Relaxed structures from a DFT study of W at the coincidence interface of Ru(0001) with Ta-terminated WC-type TaN(0001)

They can include metastable forms and reference structures, such as a clean host or a free molecule. Learned potentials proposed many of the starting structures, and made any amorphous part.

A periodic cell (N39Ru95Ta52W), relaxed in r2SCAN with the first 42 atoms held:
187
Lattice="10.8172 0 0 -5.4086 9.368 0 -5.4086 3.1227 23.8692" pbc="T T T"
Ru -0.046 1.542 0.071
Ru 8.016 1.461 0.108
Ru 2.66 1.69 0.108
Ru -1.348 3.868 0.1
Ru 1.404 4 0.096
Ru -2.651 6.147 0.096
Ru -0.004 6.244 0.089
Ru 5.537 6.213 0.108
Ru 2.725 6.268 0.1
Ru -4.056 8.632 0.071
Ru -1.39 8.596 0.1
Ru 1.235 8.585 0.096
Ru 4.089 8.559 0.071
Ru 5.303 1.584 0.248
Ru 6.787 3.802 0.248
Ru 4.124 3.978 0.248
N 0.848 2.87 20.222
N -6.237 6.509 20.219
N -3.352 7.193 20.222
N 2.492 8.669 20.222
N -5.413 9.367 20.196
N -2.526 10.082 20.219
N -7.475 11.509 20.219
N 3.747 3.616 20.254
N -4.156 4.309 20.254
N -1.231 5.017 20.259
N 1.672 5.795 20.259
N -0.453 7.92 20.259
N 0.396 10.807 20.254
Ta 5.404 3.121 21.706
Ta -2.441 3.787 21.707
Ta 0.52 4.522 21.709
Ta 3.342 5.363 21.707
Ta -4.619 5.99 21.709
Ta -1.757 6.651 21.709
Ta 1.225 7.559 21.709
Ta -6.657 8.221 21.673
Ta -3.798 8.862 21.673
Ta -0.914 9.583 21.707
Ta -8.734 10.367 21.709
Ta -5.783 11.017 21.673
Ta -2.886 11.743 21.709
Ru -0.006 4.677 2.219
Ru -1.363 7.028 2.221
Ru 1.35 7.024 2.22
Ru 4.095 7.019 2.248
Ru -5.417 9.366 2.239
Ru -1.386 2.303 2.252
Ru 1.316 2.349 2.259
Ru 6.749 2.295 2.321
Ru 4.013 2.368 2.318
Ru -2.699 4.662 2.272
Ru 2.708 4.702 2.269
Ru 5.444 4.701 2.319
Ru -4.042 7.045 2.263
Ru 2.705 9.335 2.262
Ru -2.73 9.406 2.25
Ru -0.03 9.364 2.269
Ru -0.008 6.241 4.343
Ru 5.386 1.548 4.397
Ru 8.107 1.536 4.393
Ru -0.017 1.551 4.363
Ru 2.677 1.567 4.381
Ru -1.363 3.894 4.356
Ru 1.339 3.906 4.361
Ru 4.049 3.912 4.407
Ru 6.765 3.895 4.401
Ru -2.705 6.244 4.363
Ru 2.704 6.245 4.364
Ru 5.416 6.254 4.384
Ru -4.061 8.594 4.372
Ru -1.369 8.587 4.364
Ru 1.337 8.575 4.355
Ru 4.059 8.576 4.364
Ru -1.369 2.33 6.535
Ru 1.326 2.336 6.537
Ru 4.041 2.333 6.543
Ru 6.749 2.339 6.538
Ru -2.719 4.686 6.526
Ru -0.027 4.669 6.501
Ru 2.687 4.67 6.528
Ru 5.4 4.687 6.544
Ru -4.06 7.037 6.538
Ru -1.36 7.039 6.504
Ru 1.357 7.011 6.504
Ru 4.061 7.016 6.535
Ru 2.704 9.345 6.543
Ru -5.421 9.364 6.534
Ru -2.717 9.38 6.535
Ru 0.004 9.364 6.527
Ru -1.408 3.9 8.625
Ru 1.298 3.885 8.626
Ru -0.011 6.232 8.574
Ru 2.723 6.209 8.624
Ru -2.709 6.277 8.621
Ru 1.353 8.54 8.626
Ru -1.348 8.625 8.622
Ru -0.025 1.539 8.656
Ru 5.395 1.547 8.666
W 8.089 1.515 8.699
Ru 2.666 1.579 8.67
Ru 4.041 3.888 8.664
Ru 6.746 3.917 8.667
Ru 5.431 6.25 8.669
Ru -4.064 8.612 8.66
Ru 4.081 8.557 8.665
Ru -0.14 4.718 10.686
Ru 1.36 6.88 10.683
Ru -1.273 7.098 10.664
Ru -1.443 2.33 10.822
Ru 4.075 2.349 10.822
Ru 1.235 2.387 10.826
Ru 6.706 2.372 10.848
Ru 2.652 4.597 10.767
Ru 5.379 4.638 10.82
Ru -2.77 4.754 10.777
Ru 4.085 6.938 10.819
Ru -3.971 7.084 10.816
Ru 2.708 9.201 10.842
Ru -5.425 9.371 10.843
Ru -2.671 9.433 10.813
Ru 0.087 9.361 10.78
Ta 2.524 2.37 13.075
Ta 5.409 3.126 13.096
Ta -2.424 3.799 13.081
Ta 0.535 4.532 13.082
Ta 3.337 5.365 13.075
Ta -4.621 5.999 13.073
Ta -1.745 6.644 13.077
Ta 1.226 7.568 13.083
Ta -6.655 8.221 13.098
Ta -3.793 8.859 13.09
Ta -0.906 9.581 13.075
Ta 2.107 10.382 13.07
Ta -5.772 11.023 13.098
N 3.753 3.616 14.533
N -4.152 4.312 14.534
N -1.218 5.024 14.533
N 1.674 5.802 14.534
N -0.447 7.917 14.528
N 0.402 10.809 14.534
N -2.056 2.148 14.566
N 0.858 2.872 14.563
N 4.579 6.513 14.563
N -3.351 7.192 14.556
N 2.497 8.676 14.56
N -5.409 9.371 14.579
N -2.522 10.077 14.561
Ta 2.5 2.407 15.957
Ta 5.408 3.123 15.956
Ta -2.489 3.836 15.956
Ta 0.426 4.569 15.955
Ta 3.332 5.296 15.955
Ta -4.574 5.999 15.956
Ta -1.665 6.717 15.951
Ta 1.241 7.454 15.954
Ta -6.66 8.172 15.963
Ta -3.747 8.882 15.962
Ta -0.844 9.606 15.953
Ta 2.073 10.33 15.956
Ta -5.819 11.051 15.964
N 0.839 2.891 17.393
N 3.746 3.61 17.394
N -4.157 4.318 17.394
N -1.243 5.04 17.394
N 1.664 5.773 17.394
N -6.24 6.484 17.392
N -3.326 7.195 17.391
N -0.425 7.923 17.393
N 2.484 8.651 17.392
N -5.41 9.368 17.39
N -2.498 10.09 17.391
N 0.407 10.808 17.393
N -7.492 11.53 17.392
Ta 5.406 3.122 18.833
Ta -2.492 3.836 18.83
Ta 0.422 4.568 18.834
Ta 3.328 5.294 18.829
Ta -4.575 5.998 18.826
Ta -1.667 6.715 18.833
Ta 1.237 7.451 18.834
Ta -6.663 8.169 18.815
Ta -3.748 8.882 18.815
Ta -0.844 9.604 18.829
Ta -8.747 10.328 18.827
Ta -5.823 11.05 18.816
Ta -2.911 11.776 18.827

A periodic cell (N39Ru95Ta52W), relaxed in r2SCAN with the first 42 atoms held:
187
Lattice="10.8172 0 0 -5.4086 9.368 0 -5.4086 3.1227 23.8692" pbc="T T T"
Ru -0.046 1.542 0.071
Ru 8.016 1.461 0.108
Ru 2.66 1.69 0.108
Ru -1.348 3.868 0.1
Ru 1.404 4 0.096
Ru -2.651 6.147 0.096
Ru -0.004 6.244 0.089
Ru 5.537 6.213 0.108
Ru 2.725 6.268 0.1
Ru -4.056 8.632 0.071
Ru -1.39 8.596 0.1
Ru 1.235 8.585 0.096
Ru 4.089 8.559 0.071
Ru 5.303 1.584 0.248
Ru 6.787 3.802 0.248
Ru 4.124 3.978 0.248
N 0.848 2.87 20.222
N -6.237 6.509 20.219
N -3.352 7.193 20.222
N 2.492 8.669 20.222
N -5.413 9.367 20.196
N -2.526 10.082 20.219
N -7.475 11.509 20.219
N 3.747 3.616 20.254
N -4.156 4.309 20.254
N -1.231 5.017 20.259
N 1.672 5.795 20.259
N -0.453 7.92 20.259
N 0.396 10.807 20.254
Ta 5.404 3.121 21.706
Ta -2.441 3.787 21.707
Ta 0.52 4.522 21.709
Ta 3.342 5.363 21.707
Ta -4.619 5.99 21.709
Ta -1.757 6.651 21.709
Ta 1.225 7.559 21.709
Ta -6.657 8.221 21.673
Ta -3.798 8.862 21.673
Ta -0.914 9.583 21.707
Ta -8.734 10.367 21.709
Ta -5.783 11.017 21.673
Ta -2.886 11.743 21.709
Ru -0.005 4.677 2.221
Ru -1.36 7.028 2.221
Ru 1.354 7.026 2.222
Ru -5.414 9.365 2.239
Ru -2.726 9.407 2.248
Ru -1.383 2.304 2.252
Ru 6.75 2.297 2.318
Ru 1.319 2.35 2.258
Ru 4.017 2.368 2.321
Ru -2.696 4.662 2.272
Ru 2.71 4.701 2.268
Ru 5.448 4.699 2.32
Ru -4.039 7.046 2.262
Ru 4.098 7.021 2.251
Ru 2.709 9.335 2.261
Ru -0.029 9.365 2.267
Ru -0.004 6.242 4.345
Ru 8.115 1.541 4.373
Ru -0.015 1.562 4.362
Ru 2.683 1.569 4.382
Ru 5.393 1.556 4.406
Ru -1.357 3.891 4.365
Ru 1.342 3.906 4.362
Ru 4.056 3.912 4.407
Ru 6.766 3.892 4.409
Ru -2.7 6.245 4.363
Ru 2.704 6.249 4.356
Ru 5.428 6.256 4.375
Ru -4.056 8.591 4.364
Ru -1.364 8.589 4.362
Ru 1.344 8.572 4.352
Ru 4.06 8.578 4.381
Ru -1.37 2.324 6.538
Ru 1.333 2.338 6.536
Ru 4.047 2.336 6.547
Ru 6.765 2.335 6.544
Ru -2.712 4.692 6.527
Ru -0.02 4.673 6.504
Ru 2.693 4.673 6.525
Ru 5.406 4.688 6.545
Ru -4.053 7.039 6.54
Ru -1.353 7.043 6.505
Ru 1.367 7.013 6.504
Ru 4.071 7.013 6.534
Ru -5.407 9.367 6.534
Ru -2.71 9.381 6.532
Ru 0.008 9.366 6.523
Ru 2.706 9.355 6.536
Ru -1.4 3.886 8.623
Ru 1.307 3.887 8.624
Ru 0.001 6.241 8.576
Ru 2.721 6.207 8.625
Ru -2.697 6.286 8.626
Ru 1.365 8.544 8.623
Ru -1.342 8.63 8.623
Ru 8.108 1.532 8.672
Ru -0.03 1.564 8.66
Ru 2.674 1.579 8.669
Ru 5.416 1.557 8.664
Ru 4.05 3.893 8.665
Ru 6.751 3.906 8.665
Ru 5.454 6.246 8.672
Ru -4.039 8.606 8.659
W 4.076 8.563 8.697
Ru -0.125 4.723 10.674
Ru 1.375 6.891 10.686
Ru -1.256 7.106 10.674
Ru -1.433 2.335 10.821
Ru 4.097 2.346 10.816
Ru 1.246 2.391 10.825
Ru 6.731 2.364 10.823
Ru 2.661 4.594 10.77
Ru 5.393 4.63 10.822
Ru -2.76 4.757 10.767
Ru 4.089 6.916 10.842
Ru -3.965 7.092 10.827
Ru 2.704 9.254 10.832
Ru -2.661 9.437 10.822
Ru 0.087 9.372 10.77
Ru -5.393 9.376 10.855
Ta 2.52 2.367 13.075
Ta 5.407 3.123 13.096
Ta -2.434 3.795 13.074
Ta 0.529 4.527 13.079
Ta 3.336 5.361 13.079
Ta -4.623 5.996 13.078
Ta -1.755 6.641 13.079
Ta 1.215 7.563 13.082
Ta -6.66 8.234 13.085
Ta -3.797 8.856 13.097
Ta -0.914 9.574 13.075
Ta 2.089 10.371 13.082
Ta -5.782 11.023 13.1
N 3.749 3.615 14.534
N -4.156 4.31 14.535
N -1.225 5.02 14.53
N 1.669 5.798 14.531
N -0.455 7.914 14.53
N 0.398 10.807 14.535
N -2.063 2.144 14.564
N 0.853 2.869 14.562
N 4.576 6.513 14.562
N -3.355 7.191 14.56
N 2.492 8.673 14.562
N -5.412 9.366 14.58
N -2.525 10.076 14.564
Ta 2.497 2.406 15.958
Ta 5.405 3.121 15.957
Ta -2.493 3.834 15.955
Ta 0.422 4.567 15.953
Ta 3.329 5.294 15.955
Ta -4.579 5.998 15.957
Ta -1.67 6.714 15.953
Ta 1.237 7.452 15.953
Ta -6.664 8.17 15.962
Ta -3.751 8.881 15.964
Ta -0.848 9.605 15.955
Ta 2.07 10.328 15.959
Ta -5.822 11.049 15.964
N 0.836 2.89 17.392
N 3.744 3.609 17.394
N -4.16 4.316 17.394
N -1.245 5.039 17.393
N 1.661 5.772 17.394
N -6.243 6.484 17.391
N -3.329 7.194 17.392
N -0.427 7.922 17.393
N 2.481 8.649 17.392
N -5.412 9.367 17.39
N -2.5 10.089 17.392
N 0.404 10.807 17.394
N -7.494 11.528 17.392
Ta 5.405 3.121 18.834
Ta -2.493 3.835 18.829
Ta 0.421 4.567 18.834
Ta 3.327 5.293 18.829
Ta -4.577 5.997 18.827
Ta -1.668 6.714 18.834
Ta 1.236 7.45 18.834
Ta -6.664 8.169 18.815
Ta -3.749 8.882 18.816
Ta -0.846 9.604 18.829
Ta -8.748 10.328 18.827
Ta -5.824 11.05 18.816
Ta -2.913 11.775 18.827

A periodic cell (N39Ru95Ta52W), relaxed in r2SCAN with the first 42 atoms held:
187
Lattice="10.8172 0 0 -5.4086 9.368 0 -5.4086 3.1227 23.8692" pbc="T T T"
Ru -0.046 1.542 0.071
Ru 8.016 1.461 0.108
Ru 2.66 1.69 0.108
Ru -1.348 3.868 0.1
Ru 1.404 4 0.096
Ru -2.651 6.147 0.096
Ru -0.004 6.244 0.089
Ru 5.537 6.213 0.108
Ru 2.725 6.268 0.1
Ru -4.056 8.632 0.071
Ru -1.39 8.596 0.1
Ru 1.235 8.585 0.096
Ru 4.089 8.559 0.071
Ru 5.303 1.584 0.248
Ru 6.787 3.802 0.248
Ru 4.124 3.978 0.248
N 0.848 2.87 20.222
N -6.237 6.509 20.219
N -3.352 7.193 20.222
N 2.492 8.669 20.222
N -5.413 9.367 20.196
N -2.526 10.082 20.219
N -7.475 11.509 20.219
N 3.747 3.616 20.254
N -4.156 4.309 20.254
N -1.231 5.017 20.259
N 1.672 5.795 20.259
N -0.453 7.92 20.259
N 0.396 10.807 20.254
Ta 5.404 3.121 21.706
Ta -2.441 3.787 21.707
Ta 0.52 4.522 21.709
Ta 3.342 5.363 21.707
Ta -4.619 5.99 21.709
Ta -1.757 6.651 21.709
Ta 1.225 7.559 21.709
Ta -6.657 8.221 21.673
Ta -3.798 8.862 21.673
Ta -0.914 9.583 21.707
Ta -8.734 10.367 21.709
Ta -5.783 11.017 21.673
Ta -2.886 11.743 21.709
Ru -0.005 4.679 2.218
Ru -1.361 7.03 2.22
Ru 1.353 7.028 2.219
Ru 4.096 7.023 2.248
Ru -5.414 9.368 2.239
Ru -1.383 2.307 2.25
Ru 6.75 2.298 2.321
Ru 1.317 2.35 2.261
Ru 4.016 2.37 2.321
Ru -2.696 4.664 2.272
Ru 2.709 4.705 2.267
Ru 5.447 4.701 2.322
Ru -4.04 7.048 2.261
Ru 2.708 9.337 2.26
Ru -2.728 9.409 2.251
Ru -0.028 9.365 2.267
Ru -0.004 6.247 4.341
Ru 8.115 1.543 4.376
Ru -0.014 1.56 4.373
Ru 2.68 1.572 4.383
Ru 5.388 1.559 4.399
Ru -1.356 3.891 4.357
Ru 1.341 3.91 4.361
Ru 4.052 3.912 4.399
Ru 6.765 3.895 4.416
Ru -2.705 6.252 4.356
Ru 2.706 6.252 4.361
Ru 5.424 6.263 4.378
Ru -4.058 8.6 4.371
Ru -1.365 8.592 4.362
Ru 1.345 8.579 4.359
Ru 4.059 8.581 4.37
Ru -1.371 2.336 6.533
Ru 1.331 2.344 6.541
Ru 4.047 2.343 6.545
Ru 6.761 2.334 6.538
Ru -2.71 4.701 6.527
Ru -0.02 4.679 6.501
Ru 2.692 4.677 6.524
Ru 5.4 4.698 6.539
Ru -4.054 7.044 6.536
Ru -1.356 7.047 6.502
Ru 1.362 7.02 6.502
Ru 4.067 7.023 6.532
Ru -5.413 9.371 6.535
Ru -2.711 9.387 6.536
Ru 0.007 9.372 6.525
Ru 2.71 9.358 6.538
Ru -1.386 3.889 8.62
Ru 1.305 3.898 8.625
Ru -0.007 6.249 8.572
Ru 2.732 6.216 8.616
Ru -2.7 6.307 8.627
Ru -1.344 8.633 8.622
Ru 1.378 8.567 8.62
Ru 8.116 1.528 8.675
Ru -0.036 1.557 8.661
Ru 2.676 1.588 8.67
Ru 5.4 1.56 8.666
Ru 4.034 3.889 8.667
W 6.752 3.911 8.689
Ru 5.439 6.277 8.669
Ru -4.054 8.62 8.659
Ru 4.074 8.57 8.658
Ru -0.131 4.744 10.679
Ru 1.373 6.91 10.665
Ru -1.256 7.115 10.678
Ru -1.439 2.363 10.824
Ru 1.239 2.399 10.819
Ru 4.1 2.361 10.836
Ru 6.739 2.351 10.838
Ru 2.654 4.606 10.765
Ru 5.351 4.656 10.841
Ru -2.749 4.781 10.791
Ru 4.088 6.955 10.814
Ru -3.969 7.096 10.824
Ru 2.708 9.257 10.82
Ru -5.413 9.373 10.842
Ru -2.669 9.444 10.815
Ru 0.092 9.372 10.77
Ta 2.519 2.363 13.073
Ta 5.405 3.127 13.102
Ta -2.436 3.783 13.086
Ta 0.522 4.522 13.079
Ta 3.337 5.365 13.074
Ta -4.607 5.999 13.083
Ta -1.745 6.641 13.085
Ta 1.215 7.551 13.08
Ta -6.657 8.217 13.09
Ta -3.795 8.858 13.092
Ta -0.908 9.572 13.075
Ta 2.087 10.357 13.078
Ta -5.777 11.013 13.091
N 3.749 3.613 14.534
N -4.154 4.308 14.537
N -1.223 5.014 14.534
N 1.668 5.794 14.53
N -0.451 7.91 14.532
N 0.396 10.803 14.536
N -2.064 2.139 14.564
N 0.852 2.864 14.56
N 4.578 6.509 14.563
N -3.351 7.189 14.562
N 2.493 8.669 14.559
N -5.411 9.363 14.578
N -2.525 10.074 14.561
Ta 2.497 2.404 15.956
Ta 5.405 3.119 15.958
Ta -2.492 3.83 15.958
Ta 0.423 4.563 15.953
Ta 3.329 5.291 15.954
Ta -4.577 5.996 15.96
Ta -1.668 6.712 15.955
Ta 1.238 7.448 15.953
Ta -6.663 8.167 15.962
Ta -3.75 8.879 15.963
Ta -0.847 9.602 15.955
Ta 2.07 10.325 15.958
Ta -5.822 11.046 15.962
N 0.837 2.888 17.392
N 3.744 3.607 17.394
N -4.159 4.315 17.395
N -1.244 5.037 17.395
N 1.662 5.77 17.394
N -6.243 6.482 17.392
N -3.328 7.193 17.393
N -0.426 7.92 17.394
N 2.482 8.647 17.392
N -5.412 9.365 17.389
N -2.499 10.088 17.391
N 0.405 10.805 17.394
N -7.494 11.526 17.392
Ta 5.405 3.12 18.834
Ta -2.493 3.834 18.83
Ta 0.421 4.566 18.834
Ta 3.327 5.292 18.829
Ta -4.576 5.997 18.828
Ta -1.668 6.713 18.834
Ta 1.236 7.449 18.834
Ta -6.664 8.168 18.815
Ta -3.749 8.881 18.815
Ta -0.845 9.603 18.829
Ta -8.748 10.326 18.827
Ta -5.824 11.048 18.815
Ta -2.912 11.774 18.827

A periodic cell (N39Ru95Ta52W), relaxed in r2SCAN with the first 42 atoms held:
187
Lattice="10.8172 0 0 -5.4086 9.368 0 -5.4086 3.1227 23.8692" pbc="T T T"
Ru -0.046 1.542 0.071
Ru 8.016 1.461 0.108
Ru 2.66 1.69 0.108
Ru -1.348 3.868 0.1
Ru 1.404 4 0.096
Ru -2.651 6.147 0.096
Ru -0.004 6.244 0.089
Ru 5.537 6.213 0.108
Ru 2.725 6.268 0.1
Ru -4.056 8.632 0.071
Ru -1.39 8.596 0.1
Ru 1.235 8.585 0.096
Ru 4.089 8.559 0.071
Ru 5.303 1.584 0.248
Ru 6.787 3.802 0.248
Ru 4.124 3.978 0.248
N 0.848 2.87 20.222
N -6.237 6.509 20.219
N -3.352 7.193 20.222
N 2.492 8.669 20.222
N -5.413 9.367 20.196
N -2.526 10.082 20.219
N -7.475 11.509 20.219
N 3.747 3.616 20.254
N -4.156 4.309 20.254
N -1.231 5.017 20.259
N 1.672 5.795 20.259
N -0.453 7.92 20.259
N 0.396 10.807 20.254
Ta 5.404 3.121 21.706
Ta -2.441 3.787 21.707
Ta 0.52 4.522 21.709
Ta 3.342 5.363 21.707
Ta -4.619 5.99 21.709
Ta -1.757 6.651 21.709
Ta 1.225 7.559 21.709
Ta -6.657 8.221 21.673
Ta -3.798 8.862 21.673
Ta -0.914 9.583 21.707
Ta -8.734 10.367 21.709
Ta -5.783 11.017 21.673
Ta -2.886 11.743 21.709
Ru -1.377 2.306 2.248
Ru -0.001 4.68 2.22
Ru -1.356 7.03 2.224
Ru 1.359 7.029 2.219
Ru 4.101 7.025 2.248
Ru -5.409 9.37 2.237
Ru 6.755 2.298 2.318
Ru 1.322 2.352 2.261
Ru 4.022 2.371 2.321
Ru -2.691 4.668 2.271
Ru 2.716 4.706 2.27
Ru 5.45 4.704 2.321
Ru -4.032 7.05 2.263
Ru 2.713 9.339 2.261
Ru -2.722 9.409 2.25
Ru -0.021 9.369 2.269
Ru 0.007 6.244 4.338
Ru 8.119 1.543 4.381
Ru -0.006 1.563 4.371
Ru 2.69 1.574 4.382
Ru 5.403 1.561 4.408
Ru -1.34 3.899 4.357
Ru 1.351 3.911 4.362
Ru 4.066 3.918 4.408
Ru 6.769 3.899 4.396
Ru -2.691 6.252 4.374
Ru 2.718 6.253 4.363
Ru 5.429 6.257 4.377
Ru -4.046 8.605 4.367
Ru -1.36 8.599 4.356
Ru 1.356 8.583 4.361
Ru 4.067 8.584 4.37
Ru -1.354 2.341 6.534
Ru 1.345 2.347 6.542
Ru 4.06 2.344 6.546
Ru 6.777 2.347 6.543
Ru -2.698 4.693 6.52
Ru -0.008 4.685 6.503
Ru 2.708 4.68 6.524
Ru 5.424 4.699 6.546
Ru 1.379 7.022 6.501
Ru 4.083 7.027 6.532
Ru -4.042 7.051 6.54
Ru -1.334 7.057 6.512
Ru -5.4 9.374 6.532
Ru -2.695 9.39 6.535
Ru 0.019 9.374 6.526
Ru 2.724 9.362 6.54
Ru -1.368 3.905 8.628
Ru 1.323 3.902 8.625
Ru 0.031 6.247 8.583
Ru 2.756 6.221 8.613
Ru 1.395 8.569 8.623
Ru -1.333 8.658 8.636
Ru 8.121 1.539 8.67
Ru -0.016 1.558 8.659
Ru 2.692 1.589 8.672
Ru 5.435 1.574 8.665
Ru 4.07 3.905 8.664
Ru 6.764 3.917 8.665
W -2.67 6.291 8.651
Ru 5.445 6.257 8.672
Ru -4.038 8.642 8.662
Ru 4.096 8.575 8.656
Ru -0.098 4.748 10.685
Ru 1.422 6.915 10.667
Ru -1.179 7.151 10.721
Ru -1.417 2.36 10.816
Ru 1.255 2.403 10.817
Ru 4.117 2.364 10.819
Ru 6.754 2.388 10.814
Ru 2.68 4.61 10.762
Ru 5.421 4.657 10.829
Ru -2.731 4.785 10.797
Ru 4.117 6.963 10.82
Ru -3.947 7.111 10.833
Ru 2.73 9.264 10.816
Ru -5.401 9.38 10.845
Ru 0.124 9.404 10.772
Ru -2.657 9.451 10.826
Ta 2.518 2.36 13.073
Ta 5.4 3.108 13.097
Ta -2.45 3.768 13.079
Ta 0.516 4.511 13.081
Ta 3.326 5.362 13.073
Ta -4.64 5.985 13.082
Ta -1.8 6.629 13.081
Ta 1.19 7.548 13.074
Ta -6.669 8.221 13.091
Ta -3.806 8.856 13.097
Ta -0.922 9.561 13.074
Ta 2.076 10.35 13.076
Ta -5.785 11.013 13.094
N 3.74 3.609 14.532
N -4.168 4.304 14.536
N -1.24 5.011 14.528
N 1.656 5.789 14.525
N -0.47 7.902 14.531
N 0.387 10.798 14.533
N -2.07 2.139 14.563
N 0.846 2.86 14.56
N 4.564 6.508 14.564
N -3.367 7.187 14.567
N 2.477 8.665 14.556
N -5.422 9.361 14.581
N -2.532 10.069 14.563
Ta 2.49 2.401 15.956
Ta 5.397 3.116 15.956
Ta -2.5 3.828 15.955
Ta 0.413 4.56 15.951
Ta 3.32 5.289 15.953
Ta -4.587 5.994 15.959
Ta -1.678 6.708 15.954
Ta 1.226 7.445 15.95
Ta -6.673 8.165 15.962
Ta -3.759 8.876 15.965
Ta -0.855 9.598 15.954
Ta 2.062 10.322 15.956
Ta -5.829 11.043 15.963
N 0.831 2.886 17.392
N 3.738 3.606 17.393
N -4.165 4.313 17.394
N -1.25 5.034 17.393
N 1.655 5.768 17.392
N -6.25 6.48 17.392
N -3.335 7.191 17.394
N -0.432 7.918 17.393
N 2.475 8.645 17.391
N -5.418 9.364 17.39
N -2.505 10.086 17.392
N 0.399 10.803 17.393
N -7.5 11.524 17.391
Ta 5.402 3.119 18.833
Ta -2.496 3.833 18.829
Ta 0.418 4.565 18.833
Ta 3.324 5.291 18.829
Ta -4.58 5.996 18.827
Ta -1.671 6.712 18.834
Ta 1.233 7.448 18.833
Ta -6.667 8.167 18.815
Ta -3.752 8.88 18.816
Ta -0.848 9.602 18.829
Ta -8.751 10.325 18.826
Ta -5.827 11.047 18.815
Ta -2.915 11.773 18.826
